Relaxed structures: Im-3m Na(110) on Im-3m Mo(110)

9 cells of Na(110) on 16 of Mo(110), with [1-11] along [1-1-1]; the film is strained by +0.4% and +0.4% in the plane and −0.1% along its normal. The learned potential PET-MAD placed the film on the substrate, for up to three pairs of terminations. DFT then relaxed up to 6 Å on each side of the interface, with the rest of the substrate held and the rest of the film rigid, and the same atoms of each slab alone.

The interface (Mo96Na36), relaxed in r2SCAN+rVV10:
132
Lattice="10.9078 0 0 -3.6359 10.284 0 0 0 35.84" pbc="T T F"
Mo 0.908 1.288 6.59
Mo 3.635 1.288 6.59
Mo 6.362 1.288 6.59
Mo 9.089 1.288 6.59
Mo -0.001 3.859 6.59
Mo 2.726 3.859 6.59
Mo 5.453 3.859 6.59
Mo 8.18 3.859 6.59
Mo -0.91 6.43 6.59
Mo 1.817 6.43 6.59
Mo 4.544 6.43 6.59
Mo 7.271 6.43 6.59
Mo -1.819 9.001 6.59
Mo 0.908 9.001 6.59
Mo 3.635 9.001 6.59
Mo 6.362 9.001 6.59
Mo 0 0 8.71
Mo 2.727 0 8.71
Mo 5.454 0 8.71
Mo 8.181 0 8.71
Mo -0.909 2.571 8.71
Mo 1.818 2.571 8.71
Mo 4.545 2.571 8.71
Mo 7.272 2.571 8.71
Mo -1.818 5.142 8.71
Mo 0.909 5.142 8.71
Mo 3.636 5.142 8.71
Mo 6.363 5.142 8.71
Mo -2.727 7.713 8.71
Mo 0 7.713 8.71
Mo 2.727 7.713 8.71
Mo 5.454 7.713 8.71
Mo 0.909 1.285 10.936
Mo 3.636 1.285 10.936
Mo 6.363 1.285 10.936
Mo 9.09 1.285 10.936
Mo 0 3.856 10.936
Mo 2.727 3.856 10.936
Mo 5.454 3.856 10.936
Mo 8.181 3.856 10.936
Mo -0.909 6.427 10.936
Mo 1.818 6.427 10.936
Mo 4.545 6.427 10.936
Mo 7.272 6.427 10.936
Mo -1.818 8.998 10.936
Mo 0.909 8.998 10.936
Mo 3.636 8.998 10.936
Mo 6.363 8.998 10.936
Mo 0 0.002 13.17
Mo 2.726 0.004 13.17
Mo 5.453 0.006 13.171
Mo 8.18 0.004 13.169
Mo 1.819 2.566 13.172
Mo 4.545 2.567 13.171
Mo 7.272 2.57 13.17
Mo 9.999 2.568 13.17
Mo 0.909 5.139 13.162
Mo 3.636 5.138 13.16
Mo 6.363 5.137 13.161
Mo 9.09 5.139 13.163
Mo -2.727 7.717 13.16
Mo 0 7.717 13.159
Mo 2.727 7.715 13.161
Mo 5.454 7.715 13.162
Mo 0.908 1.286 15.417
Mo 3.634 1.284 15.419
Mo 6.362 1.284 15.418
Mo 9.088 1.284 15.416
Mo 0 3.848 15.396
Mo 2.727 3.851 15.402
Mo 5.45 3.854 15.405
Mo 8.178 3.854 15.4
Mo -0.914 6.432 15.383
Mo 1.817 6.427 15.377
Mo 4.549 6.42 15.381
Mo 7.271 6.425 15.385
Mo -1.816 8.997 15.402
Mo 0.907 9.002 15.399
Mo 3.633 9.004 15.393
Mo 6.364 8.999 15.396
Mo 3.618 5.136 17.548
Mo -1.796 5.181 17.52
Mo 0.907 5.158 17.506
Mo 2.733 7.706 17.502
Mo 5.434 7.676 17.511
Mo -0.912 2.587 17.574
Mo 1.81 2.571 17.589
Mo 4.551 2.589 17.573
Mo 7.279 2.604 17.564
Mo 6.372 5.156 17.558
Mo 0.018 7.72 17.55
Mo 8.169 7.695 17.553
Mo 7.265 10.249 17.56
Mo -0.919 10.26 17.568
Mo 1.823 10.283 17.587
Mo 4.552 10.271 17.573
Na 7.146 1.198 20.397
Na 0.015 1.302 20.404
Na 3.593 1.261 20.364
Na 8.415 4.529 20.385
Na 1.234 4.615 20.427
Na 4.884 4.649 20.394
Na -1.333 8.144 20.392
Na 2.291 8.135 20.423
Na 6.035 8.258 20.392
Na -0.059 6.387 23.432
Na 3.583 6.387 23.436
Na 7.216 6.389 23.416
Na 2.392 2.951 23.463
Na 6.02 2.954 23.462
Na 9.657 2.952 23.463
Na -2.498 9.823 23.461
Na 1.131 9.824 23.457
Na 4.771 9.825 23.462
Na -0.06 1.244 26.422
Na 3.576 1.244 26.422
Na 7.212 1.244 26.422
Na 1.152 4.672 26.422
Na 4.788 4.672 26.422
Na 8.424 4.672 26.422
Na -1.272 8.1 26.422
Na 2.364 8.1 26.422
Na 6 8.1 26.422
Na 2.364 2.962 29.375
Na 6 2.962 29.375
Na 9.636 2.962 29.375
Na -0.06 6.39 29.375
Na 3.576 6.39 29.375
Na 7.212 6.39 29.375
Na -2.483 9.818 29.375
Na 1.152 9.818 29.375
Na 4.788 9.818 29.375

The strained slab of Im-3m Na(110) alone (Na36), relaxed in r2SCAN+rVV10:
36
Lattice="10.9078 0 0 -3.6359 10.284 0 0 0 22.4" pbc="T T F"
Na -0.074 1.243 6.806
Na 3.578 1.246 6.804
Na 7.227 1.252 6.814
Na 1.16 4.678 6.804
Na 4.81 4.692 6.841
Na 8.441 4.693 6.808
Na -1.291 8.079 6.837
Na 2.358 8.098 6.805
Na 5.978 8.082 6.817
Na 2.371 2.959 9.696
Na 6.012 2.965 9.707
Na 9.64 2.968 9.699
Na -0.054 6.39 9.699
Na 3.578 6.394 9.694
Na 7.214 6.389 9.695
Na -2.497 9.815 9.706
Na 1.146 9.823 9.696
Na 4.783 9.813 9.703
Na -0.065 1.249 12.643
Na 3.571 1.249 12.643
Na 7.207 1.249 12.643
Na 1.147 4.677 12.643
Na 4.783 4.677 12.643
Na 8.419 4.677 12.643
Na -1.277 8.105 12.643
Na 2.359 8.105 12.643
Na 5.995 8.105 12.643
Na 2.359 2.967 15.596
Na 5.995 2.967 15.596
Na 9.631 2.967 15.596
Na -0.065 6.395 15.596
Na 3.571 6.395 15.596
Na 7.207 6.395 15.596
Na -2.489 9.823 15.596
Na 1.147 9.823 15.596
Na 4.783 9.823 15.596
